Relaxed surfaces of La3CuSiTe7 (P63)

Miller indices refer to the conventional cell with roughly a = 11.3 Å, c = 6.5 Å. A slab's termination, or an adsorbate's site, needn't be the most stable one. Unless it was free, the lattice is the bulk crystal's, which may come from another functional.

A (10-10) slab (4 Cu, 12 La, 4 Si and 28 Te atoms), relaxed in r2SCAN:
48
Lattice="6.6237 0 0 0 11.5266 0 0 0 35.1922" pbc="T T F"
Te 1.399 3.921 7.832
Te 1.477 7.988 8.387
Si 0.559 5.768 9.265
Te 4.694 5.835 9.333
La 0.086 10.801 9.373
Te 3.321 11.228 9.85
La 3.192 3.04 10.329
Te 6.47 1.975 10.955
La 3.268 8.163 11.21
Te 1.503 5.501 11.64
Te 6.508 9.128 11.816
Cu 3.244 0.031 12.435
Cu 6.372 0.034 12.607
Te 3.175 2.383 13.459
Te 4.858 6.151 13.654
La 6.583 3.378 13.853
Te 3.191 9.601 14.108
La 6.617 8.744 14.944
Te 6.488 0.425 15.123
Si 3.866 5.769 15.943
Te 1.377 5.756 15.966
La 3.274 0.584 16.109
Te 4.867 3.596 16.766
Te 4.861 7.581 17.417
Te 1.55 9.709 17.775
Te 1.555 2.168 18.426
La 6.585 5.18 19.083
Te 4.689 0.007 19.226
Si 0.554 11.52 19.25
Te 3.176 5.338 20.069
La 3.305 8.546 20.248
Te 6.503 7.689 21.084
La 3.272 2.386 21.339
Te 1.546 11.139 21.539
Te 6.487 3.381 21.733
Cu 3.06 5.729 22.585
Cu 6.556 5.733 22.757
Te 3.196 8.162 23.376
Te 4.815 0.262 23.552
La 6.58 9.127 23.983
Te 3.158 3.788 24.238
La 6.504 2.724 24.863
Te 0.009 6.062 25.343
La 3.398 6.489 25.819
Te 1.382 11.455 25.86
Si 3.871 11.522 25.927
Te 4.789 9.302 26.805
Te 4.711 1.842 27.361

A (10-10) slab (4 Cu, 12 La, 4 Si and 28 Te atoms), relaxed in r2SCAN:
48
Lattice="6.6237 0 0 0 11.5266 0 0 0 35.6046" pbc="T T F"
Te 2.96 2.445 8.698
Cu 1.846 0.167 8.835
Te 4.992 6.053 8.816
Te 3.038 9.491 9.167
La 0.046 3.304 9.493
La 0.13 8.676 10.099
Te 6.332 0.276 10.233
Si 4.038 5.73 11.127
Te 1.528 5.771 11.204
La 3.334 0.486 11.349
Te 4.873 3.553 12.139
Te 4.971 7.571 12.591
Te 1.614 9.684 12.992
Te 1.604 2.148 13.595
La 0.073 5.209 14.279
Si 0.618 11.508 14.452
Te 4.754 11.509 14.485
Te 3.255 5.368 15.302
La 3.356 8.547 15.539
Te 6.561 7.751 16.206
La 3.355 2.408 16.506
Te 1.617 11.169 16.758
Te 6.565 3.367 16.888
Cu 3.193 5.774 17.815
Cu 6.504 5.752 17.789
Te 3.254 8.16 18.717
Te 4.929 0.357 18.846
La 0.044 9.118 19.099
Te 3.249 3.776 19.398
La 0.044 2.979 20.065
Te 6.567 6.158 20.302
Te 1.443 0.018 21.119
Si 3.93 0.019 21.152
La 3.385 6.318 21.326
Te 4.916 9.378 22.009
Te 4.926 1.842 22.612
Te 1.659 3.956 23.013
Te 1.561 7.974 23.465
La 0.022 11.041 24.255
Te 4.84 5.756 24.4
Si 0.726 5.797 24.478
Te 3.021 11.251 25.371
La 3.442 2.851 25.505
La 3.358 8.223 26.112
Te 6.349 2.035 26.438
Te 1.68 5.473 26.788
Cu 5.158 11.36 26.77
Te 6.272 9.082 26.907

A (0001) slab (4 Cu, 12 La, 4 Si and 28 Te atoms), relaxed in r2SCAN with the first 22 atoms held:
48
Lattice="11.5266 0 0 -5.7633 9.9823 0 0 0 29.709" pbc="T T F"
Te 6.116 1.024 12.124
Te 3.592 4.174 12.124
Te 7.582 4.785 12.124
Cu 0 0 13.695
Te 0.4 2.52 13.754
Te -3.781 8.376 13.754
Te 3.381 9.069 13.754
La 3.349 1.283 13.859
La 8.741 2.259 13.859
La 5.2 6.44 13.859
Si 0 6.655 14.444
Te 5.763 3.327 15.265
Te -1.819 5.197 15.436
Te 2.172 5.809 15.436
Te -0.353 8.959 15.436
Cu 0 0 17.007
Te 2.382 0.913 17.065
Te 9.545 1.607 17.065
Te 5.363 7.463 17.065
La 0.563 3.542 17.171
La -2.977 7.724 17.171
La 2.414 8.699 17.171
Si 0 6.655 8.402
Te -1.868 5.149 8.647
Te 2.238 5.79 8.647
Te -0.37 9.025 8.647
Te 2.359 0.904 10.463
Te 9.564 1.591 10.463
Te 5.367 7.488 10.463
Cu 0 0 10.6
La 0.552 3.497 10.641
La -3.011 7.756 10.641
La 2.459 8.712 10.641
Si 5.763 3.327 11.164
Te 0 6.655 11.95
Si 5.763 3.327 17.781
Te 0 6.655 18.476
Te 5.967 0.913 18.61
Te 3.571 4.358 18.61
Te 7.752 4.711 18.61
Cu 0 0 20.288
La 3.248 1.622 20.294
La 8.498 2.002 20.294
La 5.544 6.358 20.294
Te 0.184 2.557 20.413
Te -3.64 8.545 20.413
Te 3.457 8.863 20.413
Te 5.763 3.327 21.759

A (10-12) slab (8 Cu, 24 La, 8 Si and 56 Te atoms), relaxed in r2SCAN with the first 41 atoms held:
96
Lattice="11.5266 0 0 0 21.0347 0 0 0 27.7848" pbc="T T F"
Te 6.164 12.866 11.611
Te 0 6.75 11.743
La 2.977 12.652 11.792
Te 9.545 1.482 11.898
Si 5.763 3.333 12.011
Te 2.382 0.824 12.116
La 9.112 11.726 12.1
Te 7.935 16.518 12.171
Cu 5.763 10.456 12.348
Cu 0 20.974 12.348
Te 3.945 15.937 12.364
Te 7.582 5.029 12.494
Te 3.592 4.448 12.686
Te 3.381 9.608 12.691
Te 0 14.109 12.791
Te 7.745 8.95 12.91
La 8.178 19.807 12.908
Te 11.126 18.601 13.197
La 2.786 18.882 13.215
La 5.2 7.146 13.619
Te 6.116 1.459 13.678
Si 0 7.534 14.107
Te 11.174 10.033 14.323
La 6.326 14.913 14.532
Te 0.4 3.392 14.754
La 8.741 3.177 14.936
Te 5.763 18.31 14.887
Te 3.781 13.042 15.041
La 3.349 2.252 15.243
Si 0 14.893 15.155
Te 2.172 7.043 15.315
Te 8.146 12.384 15.26
Cu 0 0.982 15.492
Te 9.708 6.463 15.507
Cu 5.763 11.499 15.492
Te 1.819 16.589 15.637
Te 9.144 0.134 15.835
Te 9.355 16.009 15.829
Te 5.763 4.634 15.934
La 2.414 10.333 16.051
Te 1.982 20.51 16.053
Te 11.14 7.994 7.845
Si 0.01 5.671 8.297
Te 0.582 1.336 8.458
Te 5.808 15.935 8.502
La 6.331 12.73 8.572
Te 3.797 10.955 8.669
Te 2.254 4.974 8.822
La 9.034 1.13 8.939
Te 9.487 4.456 8.889
Te 8.148 10.294 9.008
Te 9.337 14.156 9.1
Te 1.84 14.585 9.151
La 3.337 0.061 9.333
Cu 5.759 9.482 9.34
Si 11.522 13.052 9.261
Cu 0.049 20.023 9.292
Te 9.2 19.139 9.372
Te 5.861 2.349 9.604
Te 1.942 18.407 9.75
La 2.482 8.294 9.848
Te 5.35 7.069 9.975
La 8.467 7.402 10.213
Te 0.295 10.928 10.46
La 10.934 16.729 10.588
Si 5.78 16.804 10.82
Te 5.506 19.344 11.01
La 0.598 3.387 11.406
Te 5.488 9.104 16.184
La 8.857 9.408 16.659
Te 0.303 12.941 16.76
La 10.986 18.518 17.204
Te 5.451 0.526 17.42
Si 5.737 19.026 17.372
La 0.545 5.757 17.706
Te 6.071 14.954 17.835
Te 9.674 3.627 18.07
La 2.806 14.721 18.052
Te 2.304 3.048 18.248
Te 0.139 8.94 18.187
La 9.096 14.022 18.255
Cu 0.019 1.953 18.439
Si 5.836 5.303 18.475
Cu 5.825 12.52 18.537
Te 3.787 18.093 18.733
Te 7.858 18.694 18.705
La 8.266 0.998 18.886
Te 7.698 7.003 18.946
Te 3.455 11.669 18.981
La 2.716 0.115 19.066
Te 3.679 6.564 19.074
La 5.432 9.225 19.317
Te 7.908 11.223 19.278
Te 11.514 16.041 19.272
Te 11.183 20.769 19.65
Te 6.14 3.317 19.981

A (10-11) slab (4 Cu, 12 La, 4 Si and 28 Te atoms), relaxed in r2SCAN with the first 16 atoms held:
48
Lattice="11.5266 0 0 5.7633 11.98 0 0 0 26.7051" pbc="T T F"
Te 2.382 0.686 11.468
Si 11.527 7.683 11.628
Cu 5.763 11.873 11.924
Te 6.116 1.708 12.808
La 13.941 10.894 12.77
Te 13.698 7.526 12.922
Te 11.927 3.856 13.339
Te 9.708 7.017 13.26
La 8.549 10.081 13.309
Te 5.363 9.806 13.366
La 8.741 3.696 13.571
La 3.349 2.884 14.11
Te 5.763 5.365 14.152
Cu 11.527 1.724 14.684
Te 11.527 9.968 15.072
Te 9.144 0.996 15.237
Te 0.491 0.553 7.87
La 8.964 0.186 8.521
Te 5.859 1.398 8.542
La 9.023 11.232 8.946
Cu 5.84 10.391 9.271
Te 11.591 6.187 9.615
Te 15.038 9.422 9.637
Te 7.643 8.761 10.017
La 12.211 3.111 10.265
Te 7.532 4.77 10.513
Si 5.825 2.951 10.609
Te 3.677 4.311 10.678
Te 11.244 10.122 11.059
Te 9.621 1.43 11.217
La 5.246 7.136 11.419
Te 1.954 0.333 15.473
La 12.143 6.599 15.55
Si 5.755 6.658 16.446
Te 7.478 8.511 16.424
Te 9.649 4.919 16.51
Te 5.475 1.811 16.578
Te 15.073 7.92 16.738
La 16.603 10.738 16.718
Te 2.347 4.296 16.85
Cu 11.537 3.361 17.22
Si 11.555 11.347 17.243
La 8.244 2.583 17.987
La 2.741 1.565 18.29
Te 6.137 5.143 18.406
Te 13.716 11.319 18.536
Te 11.187 1.422 18.863
Te 9.771 10.732 18.853
